Relaxed structures from a DFT study of B at the coincidence interface of Mo(110) with N-terminated wurtzite AlN(000-1)

They can include metastable forms and reference structures, such as a clean host or a free molecule. Learned potentials proposed many of the starting structures, and made any amorphous part.

A periodic cell (Al40BMo71N40), relaxed in r2SCAN with the first 32 atoms held:
152
Lattice="-2.7286 7.7175 0 -10.9142 0 0 -1.0442 -0.6612 23.7837" pbc="T T T"
N -10.884 4.419 20.343
N -5.427 4.419 20.343
N -8.123 -0.19 20.369
N -2.667 -0.19 20.369
N -10.875 1.337 20.422
N -5.418 1.337 20.422
N -8.164 2.907 20.392
N -2.707 2.907 20.392
N -13.583 5.993 20.377
N -8.126 5.993 20.377
Al -9.059 1.349 21.027
Al -3.602 1.349 21.027
Al -11.819 2.879 21.017
Al -6.362 2.879 21.017
Al -9.093 4.477 21.002
Al -3.636 4.477 21.002
Al -11.752 5.965 21.004
Al -6.295 5.965 21.004
Al -11.789 -0.212 21.061
Al -6.333 -0.212 21.061
Mo -10.664 1.088 23.52
Mo -5.207 1.088 23.52
Mo -7.94 1.014 23.633
Mo -2.483 1.014 23.633
Mo -8.805 3.602 23.628
Mo -3.348 3.602 23.628
Mo -9.786 6.134 23.608
Mo -4.329 6.134 23.608
Mo -11.526 3.683 23.651
Mo -6.069 3.683 23.651
Mo -12.526 6.201 23.652
Mo -7.07 6.201 23.652
Mo -10.528 0.433 2.029
Mo -7.81 0.43 2.002
Mo -5.071 0.43 2.022
Mo -2.353 0.43 2.01
Mo -11.421 2.987 2.016
Mo -8.708 2.983 2.021
Mo -5.959 2.986 2.017
Mo -3.252 2.983 2.025
Mo -12.351 5.564 2.039
Mo -9.61 5.576 2.046
Mo -6.891 5.562 2.037
Mo -4.148 5.577 2.039
Mo -9.623 1.703 4.26
Mo -6.888 1.706 4.261
Mo -4.151 1.704 4.252
Mo -1.435 1.708 4.262
Mo -10.524 4.276 4.264
Mo -7.8 4.276 4.253
Mo -5.06 4.271 4.266
Mo -2.341 4.279 4.262
Mo -5.975 6.847 4.265
Mo -11.44 6.851 4.261
Mo -8.711 6.858 4.252
Mo -3.254 6.854 4.255
Mo -10.524 0.408 6.489
Mo -7.805 0.411 6.484
Mo -5.069 0.421 6.486
Mo -2.345 0.419 6.482
Mo -11.454 2.996 6.49
Mo -8.698 2.987 6.494
Mo -5.977 2.986 6.462
Mo -3.226 3.004 6.522
Mo -12.354 5.536 6.5
Mo -9.623 5.562 6.487
Mo -6.886 5.555 6.475
Mo -4.156 5.553 6.512
B -1.924 4.033 8.44
Mo -9.65 1.704 8.707
Mo -6.932 1.678 8.727
Mo -4.17 1.717 8.698
Mo -1.461 1.675 8.703
Mo -10.519 4.275 8.692
Mo -7.786 4.268 8.676
Mo -5.043 4.268 8.702
Mo -11.451 6.834 8.741
Mo -8.683 6.827 8.711
Mo -3.236 6.812 8.695
Mo -5.964 6.854 8.726
Mo -7.751 0.445 10.848
Mo -12.272 5.515 10.818
Mo -4.102 5.453 10.796
Mo -10.616 0.358 10.882
Mo -5.151 0.399 10.884
Mo -2.287 0.437 10.868
Mo -3.302 2.928 10.874
Mo -11.662 3.038 10.86
Mo -8.844 2.965 10.882
Mo -6.11 2.991 10.893
Mo -9.571 5.467 10.882
Mo -6.738 5.595 10.886
N -9.032 1.355 12.733
N -3.578 1.368 12.702
N -6.368 -0.158 12.811
N -0.906 -0.134 12.829
N -9.086 4.42 12.861
N -3.623 4.431 12.852
N -11.825 5.978 12.932
N -11.765 2.911 13.01
N -6.312 2.914 13.018
N -6.384 5.971 13.003
Al -13.631 5.994 13.442
Al -8.172 -0.2 13.487
Al -2.71 -0.199 13.49
Al -10.863 1.386 13.484
Al -5.413 1.377 13.478
Al -8.108 2.904 13.512
Al -2.648 2.918 13.504
Al -10.883 4.448 13.499
Al -5.412 4.45 13.506
Al -8.18 5.981 13.476
N -8.144 -0.171 15.37
N -2.686 -0.165 15.372
N -10.847 1.35 15.376
N -5.391 1.344 15.369
N -8.152 2.898 15.393
N -2.695 2.898 15.386
N -10.868 4.455 15.404
N -5.404 4.451 15.411
N -13.617 5.997 15.355
N -8.17 5.993 15.375
Al -6.336 -0.183 15.986
Al -0.875 -0.181 15.978
Al -9.063 1.36 16.008
Al -3.606 1.362 16.007
Al -11.786 2.897 15.975
Al -6.327 2.897 15.975
Al -9.071 4.45 15.996
Al -3.607 4.454 15.989
Al -11.805 5.994 15.969
Al -6.346 5.993 15.964
N -11.797 -0.183 17.87
N -6.341 -0.182 17.874
N -9.076 1.357 17.895
N -3.62 1.359 17.894
N -11.806 2.884 17.876
N -6.348 2.884 17.876
N -9.068 4.448 17.883
N -3.607 4.45 17.879
N -11.802 5.995 17.863
N -6.345 5.995 17.861
Al -8.143 -0.188 18.484
Al -2.685 -0.188 18.481
Al -10.882 1.348 18.503
Al -5.424 1.349 18.505
Al -8.155 2.905 18.493
Al -2.699 2.906 18.492
Al -10.886 4.439 18.46
Al -5.427 4.44 18.457
Al -13.601 5.995 18.483
Al -8.144 5.995 18.483

A periodic cell (Al40BMo71N40), relaxed in r2SCAN with the first 32 atoms held:
152
Lattice="-2.7286 7.7175 0 -10.9142 0 0 -1.0442 -0.6612 23.7837" pbc="T T T"
N -10.884 4.419 20.343
N -5.427 4.419 20.343
N -8.123 -0.19 20.369
N -2.667 -0.19 20.369
N -10.875 1.337 20.422
N -5.418 1.337 20.422
N -8.164 2.907 20.392
N -2.707 2.907 20.392
N -13.583 5.993 20.377
N -8.126 5.993 20.377
Al -9.059 1.349 21.027
Al -3.602 1.349 21.027
Al -11.819 2.879 21.017
Al -6.362 2.879 21.017
Al -9.093 4.477 21.002
Al -3.636 4.477 21.002
Al -11.752 5.965 21.004
Al -6.295 5.965 21.004
Al -11.789 -0.212 21.061
Al -6.333 -0.212 21.061
Mo -10.664 1.088 23.52
Mo -5.207 1.088 23.52
Mo -7.94 1.014 23.633
Mo -2.483 1.014 23.633
Mo -8.805 3.602 23.628
Mo -3.348 3.602 23.628
Mo -9.786 6.134 23.608
Mo -4.329 6.134 23.608
Mo -11.526 3.683 23.651
Mo -6.069 3.683 23.651
Mo -12.526 6.201 23.652
Mo -7.07 6.201 23.652
Mo -7.799 0.448 2
Mo -2.343 0.449 1.998
Mo -10.512 0.456 2.017
Mo -5.058 0.454 2.023
Mo -11.407 3.008 2.009
Mo -8.697 3.005 2.021
Mo -5.953 3.007 2.01
Mo -3.243 3.002 2.015
Mo -12.34 5.581 2.031
Mo -9.596 5.601 2.04
Mo -6.883 5.582 2.031
Mo -4.138 5.599 2.04
Mo -9.593 1.739 4.247
Mo -4.141 1.739 4.245
Mo -1.414 1.742 4.248
Mo -2.316 4.313 4.245
Mo -8.696 6.893 4.248
Mo -3.234 6.89 4.241
Mo -6.869 1.741 4.255
Mo -10.505 4.311 4.256
Mo -7.782 4.311 4.255
Mo -5.046 4.307 4.26
Mo -11.418 6.89 4.26
Mo -5.963 6.884 4.256
Mo -10.499 0.47 6.493
Mo -7.766 0.471 6.495
Mo -5.042 0.47 6.5
Mo -2.301 0.477 6.466
Mo -8.682 3.045 6.495
Mo -5.962 3.044 6.474
Mo -3.219 3.034 6.496
Mo -11.413 3.051 6.464
Mo -12.315 5.613 6.472
Mo -9.598 5.621 6.494
Mo -6.873 5.609 6.466
Mo -4.117 5.596 6.474
Mo -5.832 6.861 8.614
Mo -4.174 1.745 8.723
Mo -9.625 1.784 8.696
Mo -5.033 4.34 8.704
Mo -2.32 4.318 8.697
Mo -10.5 4.359 8.689
Mo -7.802 4.358 8.712
Mo -3.174 6.898 8.709
Mo -1.429 1.744 8.755
Mo -6.898 1.778 8.757
Mo -11.377 6.929 8.755
Mo -8.629 6.928 8.787
B -4.431 0.076 10.204
Mo -10.445 0.455 10.908
Mo -7.79 0.542 10.855
Mo -2.39 0.513 10.86
Mo -11.506 3.048 10.907
Mo -8.828 3.125 10.885
Mo -6.078 3.123 10.87
Mo -3.386 3.07 10.932
Mo -12.183 5.636 10.899
Mo -4.019 5.605 10.919
Mo -6.74 5.705 10.893
Mo -9.521 5.684 11.004
N -6.46 -0.297 12.778
N -0.931 -0.207 12.768
N -9.07 1.297 12.782
N -3.536 1.38 12.8
N -9.089 4.376 12.885
N -3.64 4.4 12.878
N -6.32 2.836 12.952
N -11.785 2.887 13.023
N -11.857 5.911 13.024
N -6.399 5.936 13.007
Al -5.397 1.246 13.344
Al -8.202 -0.263 13.514
Al -2.735 -0.217 13.484
Al -10.9 1.338 13.492
Al -8.12 2.839 13.517
Al -10.883 4.405 13.544
Al -5.439 4.394 13.509
Al -13.647 5.95 13.495
Al -8.192 5.941 13.507
Al -2.659 2.88 13.564
N -5.411 1.293 15.306
N -8.163 -0.206 15.397
N -2.693 -0.205 15.376
N -10.873 1.314 15.38
N -8.158 2.858 15.393
N -2.701 2.88 15.43
N -10.871 4.415 15.438
N -5.421 4.405 15.408
N -13.64 5.968 15.389
N -8.176 5.955 15.392
Al -6.348 -0.21 15.978
Al -0.897 -0.21 15.999
Al -9.08 1.325 16.01
Al -3.633 1.325 15.985
Al -6.33 2.84 15.96
Al -11.797 2.866 16.001
Al -9.071 4.413 16.009
Al -3.627 4.424 16.01
Al -11.816 5.961 15.985
Al -6.352 5.958 15.968
N -6.346 -0.2 17.872
N -0.892 -0.199 17.883
N -9.087 1.341 17.898
N -3.633 1.337 17.884
N -11.811 2.864 17.894
N -6.351 2.858 17.869
N -9.07 4.427 17.892
N -3.62 4.433 17.893
N -11.81 5.974 17.876
N -6.349 5.973 17.864
Al -8.148 -0.204 18.481
Al -2.696 -0.203 18.481
Al -10.887 1.331 18.511
Al -5.43 1.329 18.505
Al -8.158 2.885 18.493
Al -2.709 2.885 18.49
Al -10.889 4.422 18.464
Al -5.437 4.418 18.459
Al -13.609 5.979 18.488
Al -8.148 5.979 18.482

A periodic cell (Al40BMo71N40), relaxed in r2SCAN with the first 32 atoms held:
152
Lattice="-2.7286 7.7175 0 -10.9142 0 0 -1.0442 -0.6612 23.7837" pbc="T T T"
N -10.884 4.419 20.343
N -5.427 4.419 20.343
N -8.123 -0.19 20.369
N -2.667 -0.19 20.369
N -10.875 1.337 20.422
N -5.418 1.337 20.422
N -8.164 2.907 20.392
N -2.707 2.907 20.392
N -13.583 5.993 20.377
N -8.126 5.993 20.377
Al -9.059 1.349 21.027
Al -3.602 1.349 21.027
Al -11.819 2.879 21.017
Al -6.362 2.879 21.017
Al -9.093 4.477 21.002
Al -3.636 4.477 21.002
Al -11.752 5.965 21.004
Al -6.295 5.965 21.004
Al -11.789 -0.212 21.061
Al -6.333 -0.212 21.061
Mo -10.664 1.088 23.52
Mo -5.207 1.088 23.52
Mo -7.94 1.014 23.633
Mo -2.483 1.014 23.633
Mo -8.805 3.602 23.628
Mo -3.348 3.602 23.628
Mo -9.786 6.134 23.608
Mo -4.329 6.134 23.608
Mo -11.526 3.683 23.651
Mo -6.069 3.683 23.651
Mo -12.526 6.201 23.652
Mo -7.07 6.201 23.652
Mo -10.541 0.417 2.017
Mo -7.824 0.41 1.997
Mo -5.085 0.415 2.021
Mo -2.368 0.409 1.997
Mo -11.433 2.969 2.007
Mo -8.723 2.968 2.013
Mo -5.976 2.967 2.009
Mo -3.269 2.969 2.013
Mo -12.365 5.546 2.031
Mo -6.907 5.544 2.031
Mo -9.62 5.559 2.039
Mo -4.165 5.561 2.038
Mo -9.633 1.676 4.236
Mo -4.171 1.674 4.244
Mo -1.454 1.686 4.246
Mo -7.815 4.253 4.247
Mo -2.359 4.251 4.241
Mo -11.458 6.83 4.248
Mo -8.731 6.832 4.242
Mo -3.279 6.833 4.248
Mo -6.913 1.686 4.252
Mo -10.537 4.25 4.254
Mo -5.087 4.252 4.255
Mo -6.005 6.827 4.259
Mo -10.558 0.386 6.477
Mo -7.823 0.386 6.482
Mo -5.106 0.384 6.479
Mo -2.381 0.362 6.492
Mo -11.474 2.943 6.451
Mo -8.726 2.964 6.496
Mo -6.006 2.954 6.456
Mo -3.285 2.955 6.487
Mo -12.373 5.526 6.463
Mo -9.651 5.522 6.479
Mo -6.922 5.521 6.486
Mo -4.187 5.521 6.472
Mo -9.683 1.661 8.698
Mo -6.952 1.652 8.722
Mo -4.204 1.66 8.679
Mo -1.492 1.666 8.709
Mo -10.551 4.244 8.684
Mo -7.816 4.22 8.72
Mo -5.122 4.248 8.696
Mo -2.361 4.224 8.664
Mo -11.457 6.818 8.712
Mo -8.716 6.784 8.708
Mo -6.014 6.802 8.75
Mo -3.269 6.809 8.697
Mo -9.624 5.391 10.827
Mo -4.121 5.439 10.786
Mo -10.673 0.285 10.87
Mo -7.752 0.415 10.861
Mo -5.159 0.358 10.851
Mo -2.363 0.421 10.893
Mo -8.903 2.86 10.885
Mo -6.065 2.908 10.871
Mo -11.576 2.958 10.893
Mo -3.426 2.959 10.906
Mo -12.193 5.542 10.872
B -6.063 6.233 11.579
N -6.334 -0.154 12.811
N -8.995 1.373 12.78
N -3.554 1.398 12.813
N -9.046 4.449 12.813
N -0.875 -0.112 12.881
N -3.615 4.443 12.879
N -11.754 2.922 13.021
N -6.31 2.958 12.975
N -11.817 5.979 12.994
N -6.352 6.018 13.014
Al -8.147 -0.191 13.503
Al -10.828 1.397 13.496
Al -5.395 1.404 13.466
Al -8.092 2.927 13.513
Al -2.633 2.938 13.539
Al -10.852 4.458 13.505
Al -5.385 4.458 13.518
Al -13.624 6.007 13.473
Al -8.171 6 13.468
Al -2.662 -0.121 13.552
N -8.123 -0.159 15.384
N -2.668 -0.152 15.416
N -10.828 1.366 15.391
N -5.385 1.368 15.367
N -8.134 2.918 15.392
N -2.676 2.92 15.415
N -10.841 4.462 15.409
N -5.399 4.467 15.415
N -13.607 6.008 15.381
N -8.143 6.004 15.366
Al -6.317 -0.168 15.985
Al -0.853 -0.165 16
Al -9.044 1.374 16.011
Al -3.6 1.383 16.017
Al -11.766 2.91 15.989
Al -6.318 2.91 15.985
Al -9.05 4.465 16.003
Al -3.597 4.469 16.005
Al -11.787 6.002 15.969
Al -6.332 6.007 15.988
N -11.786 -0.174 17.885
N -6.329 -0.176 17.873
N -9.064 1.366 17.898
N -3.615 1.368 17.902
N -11.796 2.893 17.886
N -6.34 2.891 17.882
N -9.057 4.457 17.887
N -3.604 4.458 17.89
N -11.792 6 17.865
N -6.338 6.001 17.874
Al -8.133 -0.182 18.483
Al -2.677 -0.178 18.485
Al -10.871 1.357 18.508
Al -5.418 1.355 18.509
Al -8.148 2.912 18.497
Al -2.691 2.914 18.495
Al -10.877 4.446 18.463
Al -5.421 4.445 18.465
Al -13.592 6.002 18.487
Al -8.137 6.002 18.489

A slab (Al40Mo72N40, net moment 6.3 μB), relaxed in r2SCAN with the first 32 atoms held:
152
Lattice="-2.7286 7.7175 0 -10.9142 0 0 0 0 34.56" pbc="T T F"
N -8.164 2.907 13.831
N -2.707 2.907 13.831
N -10.884 4.419 13.782
N -5.427 4.419 13.782
N -8.126 5.993 13.817
N -2.669 5.993 13.817
N -10.852 7.527 13.809
N -5.395 7.527 13.809
N -10.876 1.337 13.861
N -5.418 1.337 13.861
Al -9.093 4.477 14.441
Al -3.636 4.477 14.441
Al -11.752 5.965 14.443
Al -6.295 5.965 14.443
Al -9.059 1.349 14.466
Al -3.602 1.349 14.466
Al -11.819 2.879 14.457
Al -6.362 2.879 14.457
Al -9.061 7.506 14.5
Al -3.604 7.506 14.5
Mo -10.665 1.088 16.959
Mo -5.207 1.088 16.959
Mo -9.786 6.133 17.048
Mo -4.329 6.133 17.048
Mo -7.941 1.014 17.073
Mo -2.483 1.014 17.073
Mo -8.805 3.602 17.067
Mo -3.348 3.602 17.067
Mo -11.526 3.683 17.09
Mo -6.069 3.683 17.09
Mo -12.527 6.201 17.091
Mo -7.07 6.201 17.091
N -11.808 2.897 6.506
N -6.351 2.896 6.507
N -9.079 7.529 6.499
N -3.622 7.529 6.5
N -9.083 1.353 6.62
N -3.626 1.354 6.621
N -9.078 4.442 6.627
N -3.621 4.443 6.627
N -11.805 5.981 6.627
N -6.348 5.981 6.627
Al -10.947 1.354 6.899
Al -5.489 1.353 6.9
Al -8.09 2.896 6.958
Al -2.632 2.897 6.957
Al -10.915 4.378 6.965
Al -5.458 4.378 6.964
Al -8.186 6.047 6.955
Al -2.728 6.047 6.956
Al -10.816 7.528 6.954
Al -5.359 7.528 6.954
N -10.86 1.352 8.888
N -5.403 1.352 8.889
N -8.159 2.893 8.903
N -2.702 2.894 8.902
N -10.864 4.452 8.909
N -5.407 4.453 8.907
N -8.134 5.967 8.896
N -2.677 5.968 8.897
N -10.886 7.531 8.9
N -5.429 7.531 8.899
Al -9.081 1.353 9.443
Al -3.623 1.353 9.442
Al -11.793 2.887 9.398
Al -6.336 2.887 9.398
Al -9.064 4.439 9.445
Al -3.607 4.439 9.444
Al -11.794 5.987 9.442
Al -6.337 5.987 9.441
Al -9.06 7.531 9.393
Al -3.603 7.531 9.393
N -11.809 2.884 11.345
N -6.352 2.884 11.345
N -9.069 7.527 11.333
N -3.612 7.527 11.333
N -9.077 1.354 11.369
N -3.62 1.354 11.369
N -9.072 4.445 11.359
N -3.615 4.445 11.359
N -11.799 5.987 11.355
N -6.342 5.987 11.354
Al -10.883 1.344 11.901
Al -5.426 1.344 11.901
Al -8.156 2.9 11.903
Al -2.699 2.901 11.903
Al -10.887 4.43 11.88
Al -5.429 4.43 11.88
Al -8.147 5.992 11.896
Al -2.69 5.992 11.896
Al -10.867 7.529 11.895
Al -5.41 7.529 11.895
Mo -9.752 2.329 19.232
Mo -7.005 2.326 19.226
Mo -4.295 2.329 19.232
Mo -1.548 2.326 19.226
Mo -7.94 4.907 19.246
Mo -2.482 4.907 19.246
Mo -11.583 7.488 19.214
Mo -8.84 7.492 19.232
Mo -6.125 7.488 19.214
Mo -3.383 7.492 19.232
Mo -10.651 4.918 19.253
Mo -5.194 4.918 19.253
Mo -10.658 1.049 21.461
Mo -5.201 1.049 21.461
Mo -7.931 1.052 21.461
Mo -2.474 1.052 21.461
Mo -11.569 3.624 21.467
Mo -8.838 3.618 21.464
Mo -6.112 3.624 21.467
Mo -3.38 3.618 21.464
Mo -12.481 6.197 21.467
Mo -9.754 6.201 21.463
Mo -7.024 6.197 21.467
Mo -4.297 6.201 21.463
Mo -9.749 2.339 23.698
Mo -7.021 2.336 23.695
Mo -4.291 2.339 23.698
Mo -1.564 2.336 23.695
Mo -10.66 4.907 23.699
Mo -7.932 4.913 23.697
Mo -5.202 4.907 23.699
Mo -2.475 4.913 23.697
Mo -11.569 7.483 23.696
Mo -8.842 7.483 23.696
Mo -6.112 7.483 23.697
Mo -3.385 7.483 23.697
Mo -10.66 1.051 25.938
Mo -7.931 1.051 25.939
Mo -5.203 1.051 25.938
Mo -2.474 1.051 25.939
Mo -11.57 3.625 25.938
Mo -8.84 3.622 25.939
Mo -6.113 3.625 25.938
Mo -3.383 3.622 25.939
Mo -12.48 6.196 25.937
Mo -9.75 6.197 25.939
Mo -7.022 6.196 25.938
Mo -4.293 6.197 25.939
Mo -9.751 2.34 28.063
Mo -7.021 2.338 28.064
Mo -4.294 2.34 28.064
Mo -1.564 2.338 28.063
Mo -10.659 4.909 28.063
Mo -7.931 4.911 28.064
Mo -5.202 4.909 28.063
Mo -2.474 4.911 28.064
Mo -11.57 7.483 28.063
Mo -8.84 7.481 28.063
Mo -6.113 7.483 28.063
Mo -3.383 7.481 28.063

A slab (Al40BMo72N40, net moment 3.3 μB), relaxed in r2SCAN with the first 32 atoms held:
153
Lattice="-2.7286 7.7175 0 -10.9142 0 0 0 0 34.56" pbc="T T F"
N -8.164 2.907 13.831
N -2.707 2.907 13.831
N -10.884 4.419 13.782
N -5.427 4.419 13.782
N -8.126 5.993 13.817
N -2.669 5.993 13.817
N -10.852 7.528 13.809
N -5.396 7.528 13.809
N -10.875 1.337 13.861
N -5.418 1.337 13.861
Al -9.093 4.477 14.441
Al -3.636 4.477 14.441
Al -11.752 5.965 14.443
Al -6.295 5.965 14.443
Al -9.059 1.349 14.467
Al -3.602 1.349 14.467
Al -11.819 2.879 14.457
Al -6.362 2.879 14.457
Al -9.062 7.506 14.5
Al -3.604 7.506 14.5
Mo -10.664 1.088 16.959
Mo -5.207 1.088 16.959
Mo -9.786 6.134 17.048
Mo -4.329 6.134 17.048
Mo -7.94 1.014 17.072
Mo -2.483 1.014 17.072
Mo -8.805 3.602 17.067
Mo -3.348 3.602 17.067
Mo -11.526 3.683 17.09
Mo -6.069 3.683 17.09
Mo -12.526 6.201 17.091
Mo -7.07 6.201 17.091
B -9.981 6.007 6.196
N -9.242 4.724 6.436
N -11.492 6.011 6.444
N -9.24 7.299 6.431
N -9.119 1.484 6.525
N -11.871 2.857 6.526
N -6.393 2.877 6.518
N -6.29 5.949 6.507
N -3.69 1.27 6.599
N -3.555 4.435 6.586
N -3.532 7.486 6.593
Al -8.206 3.012 6.845
Al -5.572 1.278 6.855
Al -10.874 1.417 6.937
Al -5.442 4.407 6.907
Al -2.494 5.96 6.875
Al -2.682 2.826 6.976
Al -7.98 5.999 7.043
Al -5.396 7.43 6.955
Al -8.25 0.027 7.053
Al -10.967 4.281 7.063
N -5.436 1.304 8.818
N -2.638 5.972 8.818
N -10.883 1.341 8.912
N -2.727 2.871 8.908
N -8.168 2.966 8.852
N -5.382 4.425 8.885
N -8.128 5.994 8.934
N -5.387 7.532 8.893
N -10.883 7.568 8.941
N -10.888 4.425 8.956
Al -6.348 2.888 9.345
Al -3.64 1.328 9.427
Al -9.081 1.413 9.418
Al -11.825 2.864 9.436
Al -3.6 4.436 9.418
Al -6.307 5.97 9.412
Al -3.584 7.518 9.422
Al -9.069 4.463 9.461
Al -11.773 5.998 9.454
Al -9.073 7.521 9.452
N -6.349 2.876 11.319
N -3.604 4.45 11.341
N -6.331 5.981 11.341
N -3.603 7.514 11.343
N -3.633 1.343 11.356
N -9.079 1.375 11.36
N -11.821 2.875 11.366
N -9.074 4.453 11.371
N -11.802 5.993 11.358
N -9.069 7.531 11.359
Al -10.88 1.342 11.905
Al -5.431 1.349 11.914
Al -8.151 2.909 11.9
Al -2.71 2.895 11.9
Al -10.89 4.429 11.882
Al -5.425 4.424 11.865
Al -8.136 5.994 11.898
Al -2.686 5.985 11.911
Al -10.875 7.544 11.894
Al -5.409 7.522 11.892
Mo -9.752 2.329 19.231
Mo -7.005 2.326 19.226
Mo -4.294 2.329 19.231
Mo -1.548 2.326 19.226
Mo -7.94 4.907 19.246
Mo -2.482 4.907 19.246
Mo -11.582 7.489 19.214
Mo -8.84 7.492 19.232
Mo -6.125 7.488 19.214
Mo -3.383 7.492 19.232
Mo -10.651 4.918 19.254
Mo -5.194 4.918 19.254
Mo -10.658 1.049 21.461
Mo -5.201 1.05 21.461
Mo -7.93 1.052 21.461
Mo -2.473 1.052 21.461
Mo -11.569 3.624 21.467
Mo -8.837 3.618 21.464
Mo -6.112 3.624 21.466
Mo -3.38 3.618 21.464
Mo -12.481 6.197 21.467
Mo -9.754 6.201 21.463
Mo -7.024 6.197 21.467
Mo -4.297 6.201 21.463
Mo -9.748 2.339 23.698
Mo -7.021 2.336 23.695
Mo -4.291 2.339 23.698
Mo -1.564 2.336 23.695
Mo -10.659 4.907 23.699
Mo -7.932 4.913 23.697
Mo -5.202 4.907 23.699
Mo -2.475 4.913 23.697
Mo -11.569 7.484 23.696
Mo -8.842 7.483 23.696
Mo -6.112 7.484 23.696
Mo -3.385 7.483 23.696
Mo -10.66 1.052 25.938
Mo -7.931 1.051 25.939
Mo -5.203 1.052 25.938
Mo -2.474 1.051 25.939
Mo -11.569 3.626 25.938
Mo -8.84 3.622 25.938
Mo -6.112 3.626 25.938
Mo -3.383 3.622 25.938
Mo -12.479 6.196 25.937
Mo -9.75 6.197 25.939
Mo -7.022 6.196 25.937
Mo -4.293 6.197 25.939
Mo -9.751 2.34 28.063
Mo -7.021 2.338 28.063
Mo -4.293 2.34 28.063
Mo -1.564 2.338 28.063
Mo -10.659 4.909 28.063
Mo -7.931 4.911 28.064
Mo -5.202 4.909 28.063
Mo -2.474 4.911 28.064
Mo -11.57 7.483 28.063
Mo -8.84 7.481 28.063
Mo -6.113 7.483 28.063
Mo -3.383 7.481 28.063

A slab (Al40BMo72N40, net moment 3.3 μB), relaxed in r2SCAN with the first 32 atoms held:
153
Lattice="-2.7286 7.7175 0 -10.9142 0 0 0 0 34.56" pbc="T T F"
N -8.164 2.907 13.831
N -2.707 2.907 13.831
N -10.884 4.419 13.782
N -5.427 4.419 13.782
N -8.126 5.993 13.817
N -2.669 5.993 13.817
N -10.852 7.528 13.809
N -5.396 7.528 13.809
N -10.875 1.337 13.861
N -5.418 1.337 13.861
Al -9.093 4.477 14.441
Al -3.636 4.477 14.441
Al -11.752 5.965 14.443
Al -6.295 5.965 14.443
Al -9.059 1.349 14.467
Al -3.602 1.349 14.467
Al -11.819 2.879 14.457
Al -6.362 2.879 14.457
Al -9.062 7.506 14.5
Al -3.604 7.506 14.5
Mo -10.664 1.088 16.959
Mo -5.207 1.088 16.959
Mo -9.786 6.134 17.048
Mo -4.329 6.134 17.048
Mo -7.94 1.014 17.072
Mo -2.483 1.014 17.072
Mo -8.805 3.602 17.067
Mo -3.348 3.602 17.067
Mo -11.526 3.683 17.09
Mo -6.069 3.683 17.09
Mo -12.526 6.201 17.091
Mo -7.07 6.201 17.091
B -7.255 1.368 6.195
N -6.508 0.082 6.44
N -8.752 1.374 6.435
N -6.505 2.661 6.432
N -3.561 1.316 6.494
N -9.115 4.563 6.51
N -3.552 7.512 6.517
N -11.717 2.847 6.603
N -3.689 4.355 6.597
N -11.864 5.932 6.555
N -6.394 5.964 6.566
Al -10.729 1.272 6.857
Al -5.548 4.299 6.879
Al -10.868 4.49 6.944
Al -2.708 5.958 6.938
Al -8.275 6.107 6.869
Al -5.346 7.549 6.905
Al -5.242 1.353 7.047
Al -2.667 2.8 6.954
Al -8.266 3.1 7.049
Al -10.981 7.375 7.068
N -10.816 1.353 8.825
N -5.454 4.404 8.818
N -8.151 6.058 8.837
N -5.399 1.368 8.935
N -8.155 2.932 8.937
N -2.662 2.891 8.895
N -10.879 4.424 8.923
N -2.719 5.946 8.9
N -5.4 7.506 8.879
N -10.883 7.519 8.955
Al -3.582 1.335 9.425
Al -11.769 2.878 9.428
Al -3.627 4.418 9.416
Al -9.076 4.495 9.412
Al -11.827 5.953 9.424
Al -6.345 5.989 9.392
Al -3.593 7.521 9.37
Al -9.054 1.369 9.462
Al -6.355 2.884 9.458
Al -9.069 7.555 9.462
N -3.632 4.431 11.34
N -9.069 4.468 11.345
N -6.342 5.977 11.322
N -3.603 7.533 11.321
N -3.611 1.347 11.359
N -9.078 1.361 11.376
N -11.802 2.871 11.357
N -6.352 2.886 11.368
N -11.81 5.979 11.353
N -9.067 7.535 11.366
Al -10.881 1.337 11.919
Al -5.414 1.348 11.915
Al -8.165 2.916 11.904
Al -2.699 2.896 11.9
Al -10.885 4.433 11.874
Al -5.432 4.434 11.891
Al -8.14 5.996 11.903
Al -2.698 5.985 11.883
Al -10.877 7.523 11.896
Al -5.403 7.522 11.881
Mo -9.752 2.329 19.231
Mo -7.005 2.326 19.226
Mo -4.294 2.329 19.231
Mo -1.548 2.326 19.226
Mo -7.94 4.907 19.246
Mo -2.482 4.907 19.246
Mo -11.583 7.488 19.214
Mo -8.84 7.492 19.232
Mo -6.125 7.488 19.214
Mo -3.383 7.492 19.232
Mo -10.651 4.918 19.254
Mo -5.194 4.918 19.254
Mo -10.658 1.049 21.461
Mo -5.201 1.05 21.461
Mo -7.931 1.052 21.461
Mo -2.473 1.052 21.461
Mo -11.569 3.624 21.467
Mo -8.837 3.618 21.464
Mo -6.112 3.624 21.467
Mo -3.38 3.618 21.464
Mo -12.481 6.197 21.467
Mo -9.754 6.201 21.463
Mo -7.024 6.197 21.467
Mo -4.297 6.201 21.463
Mo -9.748 2.339 23.698
Mo -7.021 2.336 23.695
Mo -4.291 2.339 23.698
Mo -1.564 2.336 23.695
Mo -10.659 4.907 23.699
Mo -7.932 4.913 23.697
Mo -5.202 4.907 23.699
Mo -2.475 4.913 23.697
Mo -11.569 7.484 23.696
Mo -8.842 7.484 23.696
Mo -6.112 7.484 23.696
Mo -3.385 7.484 23.696
Mo -10.66 1.052 25.938
Mo -7.931 1.051 25.939
Mo -5.203 1.052 25.938
Mo -2.474 1.051 25.939
Mo -11.569 3.626 25.938
Mo -8.84 3.622 25.938
Mo -6.112 3.626 25.938
Mo -3.383 3.622 25.938
Mo -12.479 6.196 25.937
Mo -9.75 6.197 25.939
Mo -7.022 6.196 25.937
Mo -4.293 6.197 25.939
Mo -9.751 2.34 28.063
Mo -7.021 2.338 28.063
Mo -4.293 2.34 28.063
Mo -1.564 2.338 28.063
Mo -10.659 4.909 28.063
Mo -7.931 4.911 28.064
Mo -5.202 4.909 28.063
Mo -2.474 4.911 28.064
Mo -11.57 7.483 28.063
Mo -8.84 7.481 28.063
Mo -6.113 7.483 28.063
Mo -3.383 7.481 28.063
